Relaxed structures: amorphous Y48Zr23Al16Hf13 oxynitride with 35% N

A learned potential made each cell by melting and quenching, and DFT then relaxed it at 0 K.

A cell of the glass, with its volume free (Al7Hf5N21O39Y20Zr10), relaxed in r2SCAN+rVV10:
102
Lattice="11.0843 0 0 0 11.0843 0 0 0 11.0843" pbc="T T T"
Al 4.926 10.182 0.109
O 6.822 6.847 0.346
O 1.222 4.509 0.641
O 10.315 6.491 0.714
O 4.944 0.732 0.81
O 7.039 2.895 0.952
O 7.862 0.605 1.177
O 3.157 2.759 1.253
N 0.523 0.077 1.38
N 3.107 6.96 1.549
O 5.535 9.304 1.47
N 10.061 3.36 1.6
Zr 3.059 4.869 1.607
Zr 9.606 10.501 1.56
Y 8.595 7.548 1.661
Y 1.048 2.172 1.801
Hf 0.909 7.569 1.834
O 5.144 4.943 1.925
Y 5.323 7.192 2
Zr 8.453 2.362 2.398
N 10.435 8.813 2.578
Y 6.204 0.016 2.726
O 7.841 9.572 2.834
N 8.274 5.892 3.097
N 9.607 0.668 3.247
O 0.775 6.261 3.44
Zr 0.863 10.332 3.415
Y 10.269 4.825 3.585
O 1.907 8.623 3.563
O 3.058 4.64 3.702
O 6.737 2.454 3.808
N 1.674 1.13 3.964
O 4.419 10.607 4.045
Y 5.273 4.227 4.093
O 5.349 6.983 4.245
O 9.283 3.04 4.345
Y 2.871 6.755 4.486
Zr 8.806 10.326 4.637
Zr 7.841 6.279 4.988
Y 10.795 7.748 5.012
O 6.846 10.891 5.043
Hf 3.362 0.816 5.087
Y 5.634 9.058 5.1
Y 10.874 1.715 5.214
N 10.907 10.114 5.195
O 4.016 2.681 5.291
O 0.907 3.766 5.402
N 8.208 8.394 5.398
Zr 7.729 2.747 5.698
N 9.661 5.826 5.685
Al 2.683 3.876 5.753
N 6.782 4.612 5.961
O 3.904 5.189 6.104
O 1.342 6.657 6.145
O 8.929 0.863 6.296
O 3.636 7.932 6.409
O 6.42 1.959 7.05
N 3.152 0.198 7.061
Al 8.696 8.161 7.145
Y 0.116 4.968 7.192
Y 5.294 6.566 7.206
O 5.755 9.232 7.173
O 0.64 1.38 7.27
O 9.178 3.456 7.261
O 10.449 8.227 7.308
Y 0.638 10.182 7.295
Al 2.26 7.361 7.466
Y 7.001 11.053 7.457
N 2.623 3.409 7.672
Y 4.977 3.357 7.709
O 7.507 6.991 7.783
Al 2.289 1.594 8.007
Zr 8.135 4.993 8.192
O 8.285 9.395 8.344
Zr 4.01 9.568 8.36
N 1.995 8.85 8.471
Y 10.089 1.885 8.629
O 6.091 5.004 8.672
O 1.749 6.211 8.833
O 9.813 5.962 8.875
N 4.628 7.605 9.115
N 10.731 10.68 9.291
O 8.218 0.865 9.385
N 0.094 3.671 9.403
Y 10.903 7.772 9.5
Al 9.027 10.339 9.62
Zr 2.089 3.883 9.692
Y 6.749 8.245 9.69
N 5.888 10.466 9.657
N 2.371 1.61 9.919
N 5.224 2.632 9.919
O 8.312 4.22 10.091
Hf 2.967 7.305 10.39
O 3.47 9.555 10.546
Hf 6.667 1.379 10.65
O 3.594 5.189 10.593
Y 1.465 10.506 10.571
Y 6.114 4.582 10.941
Al 3.882 1.911 10.975
Hf 10.21 4.588 10.988
O 8.786 9.195 10.961
N 1.214 8.249 11.065

A cell of the glass, with its volume free (Al7Hf6N21O39Y20Zr9), relaxed in r2SCAN+rVV10:
102
Lattice="11.1445 0 0 0 11.1445 0 0 0 11.1445" pbc="T T T"
Zr 1.845 3.785 0.15
O 1.741 8.582 0.235
N 8.527 1.917 0.394
N 5.481 0.925 0.54
Al 10.442 5.834 0.477
O 9.124 4.646 0.717
O 0.412 2.029 0.801
N 7.668 9.164 0.896
N 4.446 9.524 1.005
N 10.715 10.405 0.98
Y 4.691 5.292 1.22
O 6.556 6.607 1.172
O 3.397 3.459 1.344
O 6.536 3.85 1.36
O 9.406 6.925 1.647
Hf 6.868 1.921 1.696
O 0.455 5.09 1.651
Al 4.468 0.113 2.015
Y 10.026 2.991 2.133
O 2.776 0.758 2.178
Hf 0.78 0.367 2.32
Y 2.779 8.609 2.314
Y 6.081 8.515 2.408
Y 9.376 9.126 2.478
Y 7.85 5.417 2.618
O 4.066 6.766 2.775
O 5.344 1.59 3.108
O 8.335 1.739 3.13
Y 2.68 2.869 3.291
N 0.527 1.994 3.531
O 1.553 10.033 3.491
Hf 0.102 5.884 3.553
O 1.63 7.26 3.602
N 4.465 10.094 3.697
O 9.652 4.556 3.776
O 6.978 6.949 3.879
N 7.629 9.772 3.924
Al 2.938 6.056 4.03
O 10.319 10.762 3.997
O 4.303 4.309 4.086
N 10.09 7.552 4.206
N 1.633 4.729 4.4
O 6.985 4.086 4.472
Hf 8.576 0.417 4.607
Zr 5.518 2.663 4.844
Zr 2.986 10.805 4.891
O 3.489 1.846 5.128
Y 0.368 8.967 5.176
Y 5.765 5.882 5.326
Y 8.321 7.946 5.426
Y 5.984 10.141 5.404
Hf 0.193 1.668 5.499
O 6.688 1.134 5.625
O 3.614 6.334 5.646
O 2.444 8.963 5.651
N 9.412 1.91 5.936
Y 8.784 4.136 5.886
Y 2.934 4.193 6.233
O 5.873 8.127 6.339
O 0.94 11.105 6.258
O 8.372 10.358 6.606
O 5.265 3.895 6.654
O 4.151 10.579 6.654
O 1.355 2.659 6.841
N 7.604 6.089 6.809
Y 3.658 8.023 7.064
O 10.166 8.188 7.06
O 10.384 4.769 7.327
Y 7.792 1.372 7.666
O 7.679 3.498 8.115
Al 6.245 4.621 8.084
O 2.261 5.234 8.108
Hf 9.404 9.681 8.233
O 4.887 5.979 8.257
Y 9.412 6.428 8.321
Al 4.679 10.807 8.291
Y 1.421 0.593 8.38
Zr 6.459 7.457 8.35
Zr 0.521 3.671 8.456
N 5.837 0.967 8.771
O 2.419 8.371 8.762
N 5.177 9.124 9.016
N 10.904 1.924 9.093
N 8.083 8.52 9.126
O 8.599 0.119 9.33
Al 3.707 4.796 9.259
O 11.116 10.164 9.39
N 3.291 0.1 9.519
N 2.615 3.036 9.567
O 5.322 3.852 9.608
N 7.406 5.953 9.576
Y 1.522 6.747 9.764
Zr 4.503 1.833 10.071
O 0.21 4.849 10.187
Zr 3.489 9.372 10.319
Y 7.678 3.852 10.446
N 10.455 7.387 10.447
Y 6.75 10.435 10.427
Zr 10.087 0.892 10.687
N 3.079 5.589 10.83
Al 0.074 9.107 10.894
Zr 8.123 7.427 11.111

A cell of the glass, with its volume free (Al6Hf5N21O39Y21Zr10), relaxed in r2SCAN+rVV10:
102
Lattice="11.358 0 0 0 11.358 0 0 0 11.358" pbc="T T T"
N 1.112 3.439 0.18
O 10.81 9.951 0.208
O 10.391 7.188 0.343
Hf 3.278 2.946 0.408
Y 5.565 5.499 0.523
O 8.536 1.499 0.684
Y 3.305 8.505 0.701
O 9.891 4.511 0.791
O 8.179 9.392 0.757
N 4.833 1.609 0.941
Y 0.488 5.591 0.901
N 4.97 9.957 0.976
Y 1.109 11.208 1.018
O 10.873 1.52 1.407
O 7.022 4.162 1.387
O 5.562 7.398 1.528
O 2.364 1.6 1.834
N 3.781 4.505 1.761
Y 9.867 8.686 1.904
O 2.173 9.782 2.19
Zr 9.132 0.667 2.594
Y 0.765 2.75 2.693
O 2.957 7.286 2.848
Zr 5.706 10.367 2.94
Y 4.234 2.044 3.116
N 0.789 5.01 3.054
O 10.603 10.723 3.101
Zr 7.677 3.957 3.304
O 0.207 8.137 3.258
Zr 2.783 5.184 3.369
Al 1.878 8.589 3.381
N 7.536 11.034 3.377
Y 5.234 7.072 3.677
N 8.639 2.111 3.872
O 9.042 7.601 4.044
N 6.002 2.982 4.208
O 2.685 3.201 4.197
N 4.978 0.352 4.333
N 9.452 4.637 4.342
O 5.194 9.029 4.351
N 6.718 5.546 4.491
O 0.359 1.772 4.586
Al 11.211 5.152 4.629
Al 10.631 7.994 4.747
Hf 6.937 1.25 4.806
N 3.831 5.806 5.131
O 2.106 9.127 5.055
Y 0.243 10.963 5.211
Hf 8.426 6.141 5.32
Zr 5.191 4.338 5.638
Y 9.823 2.691 5.743
N 0.028 6.654 5.682
Y 3.948 10.331 5.829
O 10.336 9.313 5.852
Zr 1.844 2.44 6.004
O 0.414 4.037 6.03
O 2.2 0.382 6.198
Y 2.39 7.251 6.268
O 10.477 0.79 6.668
N 7.616 1.822 6.7
O 3.733 3.066 6.735
O 7.8 7.249 6.937
O 9.023 4.624 7.128
O 4.145 8.298 7.063
N 5.912 4.599 7.615
Y 9.078 8.878 7.564
Y 11 5.747 7.676
O 1.156 2.193 7.921
Zr 7.587 3.393 8.014
N 4.4 10.876 8.247
Al 10.328 0.258 8.309
Y 6.134 6.791 8.293
O 1.544 7.105 8.311
Zr 6.576 11.351 8.509
Al 4.523 9.057 8.623
O 0.198 10.311 8.553
N 8.667 10.8 8.606
Y 2.182 0.192 8.676
Zr 4.41 3.268 8.701
O 6.383 9.049 8.729
O 10.038 7.376 8.905
O 6.081 2.122 8.965
O 2.755 4.835 9.124
Hf 1.344 3.414 9.494
O 10.966 4.529 9.541
Al 2.732 6.61 9.558
O 10.51 1.319 9.768
N 3.053 2.062 9.828
N 4.295 7.59 9.826
O 8.372 3.512 9.976
Y 0.302 8.571 10.036
O 7.064 6.525 10.329
Y 9.129 5.798 10.481
N 6.549 11.352 10.48
O 4.928 3.911 10.598
N 2.507 10.387 10.713
Y 8.9 11.008 10.817
Hf 4.472 0.033 11.045
O 1.786 7.024 11.029
Y 6.453 8.709 11.118
Y 6.686 2.391 11.222
Zr 10.166 2.759 11.226

A cell of the glass, with its volume free (Al7Hf6N21O39Y20Zr9), relaxed in r2SCAN+rVV10:
102
Lattice="11.2711 0 0 0 11.2711 0 0 0 11.2711" pbc="T T T"
Zr 1.138 9.824 0.026
Zr 4.882 9.48 0.081
Y 10.262 2.187 0.436
Y 5.382 4.065 0.43
Y 10.62 5.378 0.387
Zr 2.172 3.457 0.499
O 0.053 0.193 0.619
N 3.864 2.17 0.592
O 6.988 2.546 0.611
N 3.067 9.032 0.909
N 6.317 8.301 1.051
O 8.444 10.031 1.075
O 9.191 6.906 1.349
N 3.367 4.969 1.445
N 5.677 10.882 1.498
O 9.161 4.224 1.641
N 0.685 3.234 1.745
O 0.759 6.467 1.75
O 0.415 9.173 1.952
N 6.583 4.979 2.254
Al 8.297 5.674 2.307
Y 5.134 6.697 2.29
Y 10.11 10.649 2.327
Y 4.275 1.009 2.445
N 9.12 1.429 2.4
Hf 7.635 2.993 2.459
Zr 6.95 9.619 2.455
Zr 2.022 5.398 2.982
Y 2.4 9.051 3.092
O 5.837 2.279 3.257
Al 1.213 2.407 3.324
Y 10.654 7.432 3.331
O 2.138 0.865 3.42
N 3.247 6.924 3.755
N 8.837 9.083 3.949
N 8.775 6.075 4.026
O 6.226 8.082 3.955
Al 9.537 1.733 4.193
N 2.27 3.638 4.168
O 3.925 10.286 4.246
O 6.677 11.016 4.374
O 11.113 2.437 4.478
O 0.568 5.989 4.575
Al 7.878 7.579 4.583
N 8.145 2.909 4.695
O 0.836 8.786 4.667
Hf 6.507 1.642 5.136
Y 4.182 4.218 5.103
Al 8.182 10.349 5.163
N 9.529 0.307 5.422
Y 3.096 0.703 5.534
Zr 5.173 9.219 5.497
Y 0.54 4.133 5.745
Hf 8.054 4.838 5.676
N 4.672 2.189 5.803
Y 2.131 7.061 5.856
O 7.646 6.884 6.224
Y 11.185 9.993 6.233
O 6.15 4.51 6.294
O 2.63 4.949 6.524
N 7.066 9.529 6.489
O 4.038 8.022 6.557
O 4.551 10.638 6.964
O 1.685 11.197 6.969
N 9.328 4.23 7.126
Y 9.299 1.911 7.218
N 7.107 1.381 7.288
O 1.295 8.448 7.393
O 9.982 8.534 7.432
O 0.682 2.673 7.471
Zr 8.029 8.211 7.748
Y 5.628 3.027 7.861
O 0.307 5.717 7.99
Zr 6.383 10.907 8.101
O 10.538 0.134 8.225
Y 3.097 9.374 8.264
Hf 1.033 1.027 8.566
O 3.617 2.485 8.593
Y 2.064 4.309 8.611
Al 10.046 4.924 8.68
Hf 0.016 7.665 8.784
O 3.317 6.085 9.054
O 7.202 7.135 9.231
N 7.899 9.868 9.223
Zr 5.271 6.424 9.334
O 5.757 4.438 9.52
O 4.712 8.538 9.48
Al 9.535 10.661 9.531
O 9.819 6.504 9.701
N 2.231 10.954 9.785
N 5.376 0.131 9.88
Hf 3.646 1.185 10.108
O 1.51 2.33 10.091
O 10.151 3.831 10.059
O 1.479 8.125 10.052
O 10.503 9.288 10.174
O 9.127 0.932 10.274
O 1.377 5.037 10.636
Y 8.291 8.136 11.007
Y 2.692 6.701 11.207
Y 7.199 0.52 11.265
O 4.955 6.354 11.251

A cell of the glass, with its volume free (Al7Hf5N21O39Y20Zr10), relaxed in r2SCAN+rVV10:
102
Lattice="11.2503 0 0 0 11.2503 0 0 0 11.2503" pbc="T T T"
Y 9.63 1.092 0.266
Y 1.904 0.747 0.645
O 8.747 5.188 0.602
Y 7.161 3.499 0.692
O 4.687 7.374 0.671
Al 9.685 6.746 0.805
Zr 10.953 9.493 0.847
Y 6.846 7.864 1.031
O 7.338 1.182 1.204
Al 10.168 4.262 1.227
Y 2.702 8.275 1.17
Y 5.376 0.209 1.518
O 2.246 6.209 1.496
N 11.05 0.121 1.633
Y 4.428 5.282 1.623
O 9.189 8.09 1.855
N 9.198 2.94 2.1
O 10.621 5.758 2.122
O 5.901 9.476 2.174
O 3.357 0.772 2.48
N 5.891 3.506 2.452
N 0.541 8.525 2.487
O 3.072 3.86 2.679
O 6.534 6.632 2.744
Hf 7.549 1.697 3.231
O 3.209 9.007 3.364
Hf 4.24 2.635 3.619
Y 1.843 5.53 3.599
Zr 10.228 7.357 3.634
O 8.418 0.031 3.793
O 5.706 1.024 3.797
Y 5.181 8.075 3.792
Y 10.634 11.046 3.848
O 4.091 6.199 3.927
Hf 9.865 3.515 3.977
O 0.524 3.948 3.962
Al 1.54 8.667 4.009
Y 6.88 4.917 4.125
Zr 3.015 11.078 4.373
O 9.183 5.493 4.525
N 9.645 8.945 4.831
N 10.559 1.752 4.944
N 8.029 2.891 4.858
N 0.762 7.269 4.932
N 1.257 10.198 5.017
O 5.133 3.71 5.139
N 3.02 1.705 5.215
Y 7.775 10.024 5.459
Y 1.138 2.821 5.778
O 6.025 8.652 5.777
O 2.24 4.772 5.868
O 4.156 10.656 5.956
O 6.719 6.019 6.073
Y 4.309 5.541 6.178
Zr 10.996 8.818 6.347
Y 6.052 2.142 6.372
Hf 9.311 1.806 6.562
O 7.622 0.541 6.762
Y 8.97 5.218 6.831
O 10.445 3.586 7.031
Zr 1.29 6.119 7.098
N 2.977 7.199 7.135
O 10.304 11.089 7.113
Zr 3.056 0.761 7.322
N 10.577 6.929 7.256
O 7.666 3.225 7.365
Hf 6.934 7.635 7.38
Y 4.045 9.049 7.378
N 8.348 9.084 7.6
N 1.39 1.871 8
N 4.614 1.732 8.152
O 4.567 4.859 8.219
O 8.003 6.353 8.499
N 2.577 10.381 8.477
O 0.34 9.142 8.564
O 5.531 8.034 8.666
Zr 0.25 0.069 8.771
Zr 8.296 10.851 8.752
N 9.395 1.587 8.894
N 1.315 4.808 8.863
Al 8.046 2.847 9.006
Y 3.268 3.466 9.075
Zr 11.142 3.237 9.201
Y 9.78 7.962 9.152
O 8.953 4.239 9.545
Al 1.846 9.063 9.562
O 6.518 11.02 9.628
Al 5.451 1.17 9.699
Y 4.49 6.434 9.763
O 6.674 2.484 10.022
O 2.497 7.51 10.139
Al 7.973 5.667 10.169
N 9.694 10.298 10.267
O 0.401 1.416 10.398
O 8.41 7.319 10.781
O 3.38 4.742 10.857
O 6.334 5.416 10.858
Zr 1.357 5.586 10.878
O 4.258 1.074 11.035
O 11.052 7.171 10.972
N 0.128 3.969 11.182
N 1.573 9.896 11.209

A cell of the glass, with its volume free (Al7Hf5N21O39Y20Zr10), relaxed in r2SCAN+rVV10:
102
Lattice="11.2851 0 0 0 11.2851 0 0 0 11.2851" pbc="T T T"
O 11.132 2.503 0.02
O 5.853 8.903 0.002
Y 10.645 4.722 0.107
Y 6.681 4.566 0.18
O 2.856 8.729 0.426
N 1.817 0.538 0.488
Y 9.101 1.824 0.499
O 8.68 8.967 0.745
O 11.158 6.739 0.914
N 3.065 3.17 0.965
O 2.643 6.17 1.007
O 7.041 6.58 1.045
N 8.741 4.049 1.191
Y 4.552 7.492 1.245
O 11.154 9.52 1.297
Hf 6.944 10.173 1.327
Hf 1.756 10.035 1.414
N 7.094 1.143 1.695
Y 0.97 2.103 1.979
N 0.212 4.207 2.168
N 5.784 4.204 2.312
N 5.027 10.186 2.411
Zr 1.249 5.872 2.489
Y 9.899 8.175 2.592
N 10.062 1.66 2.736
Al 6.517 2.598 2.837
Zr 3.837 3.453 2.901
Hf 6.99 5.832 2.996
Zr 9.667 3.775 3.124
N 5.476 7.228 3.274
N 7.752 9.738 3.3
N 2.119 10.109 3.446
Zr 8.418 0.732 3.516
O 8.968 6.153 3.532
Zr 3.831 0.083 3.611
O 5.113 1.78 3.598
O 2.458 1.94 3.646
N 2.734 5.005 3.603
O 0.417 7.175 3.802
Hf 5.895 9.087 3.972
N 7.831 2.94 4.073
O 10.448 9.226 4.557
O 10.794 4.092 4.922
Y 4.318 5.969 4.924
Zr 1.257 8.855 4.913
O 6.587 5.413 5.012
Y 1.645 3.539 5.205
O 4.719 10.498 5.23
O 3.956 3.749 5.406
N 8.226 0.497 5.469
Al 7.329 3.886 5.596
Y 10.17 6.155 5.582
N 2.981 7.628 5.721
Y 8.585 9.501 5.679
O 6.339 8.44 5.877
Y 6.14 0.897 6.362
Y 10.081 1.326 6.468
O 8.559 4.76 6.597
O 1.27 9.972 6.619
O 0.888 2.112 6.708
O 0.478 7.195 6.7
N 9.026 7.66 6.831
Y 4.358 8.908 6.922
O 4.049 1.529 7.015
N 6.484 3.041 7.03
Y 7.158 6.637 7.009
O 1.89 4.843 7.099
O 4.913 5.66 7.125
Al 2.091 6.656 7.054
Zr 4.505 3.496 7.318
O 9.827 10.615 7.323
Y 2.251 0.447 7.51
Y 10.767 8.734 7.904
O 6.652 10.805 8.005
O 9.018 1.706 8.258
Y 8.271 3.721 8.54
O 3.807 10.351 8.489
O 2.72 7.197 8.64
Zr 1.159 3.68 8.693
O 5.775 8.177 8.728
Zr 8.637 11.109 9.038
O 10.495 4.168 9.051
Y 4.646 6.271 9.097
N 1.554 1.676 9.274
N 3.599 3.707 9.404
O 7.173 5.684 9.382
O 8.994 9.072 9.465
Zr 5.495 10.209 9.592
O 0.161 8.781 9.988
O 1.457 5.019 10.314
O 7.201 2.667 10.43
Y 7.569 7.718 10.437
N 10.137 0.072 10.507
Al 0.429 0.982 10.546
O 4.82 0.802 10.601
Hf 3.172 1.923 10.612
Y 1.516 7.321 10.648
N 7.229 11.058 10.651
Al 10.154 9.555 11.004
O 4.685 5.664 11.125
Al 6.404 1.295 11.174
Al 3.092 4.703 11.178
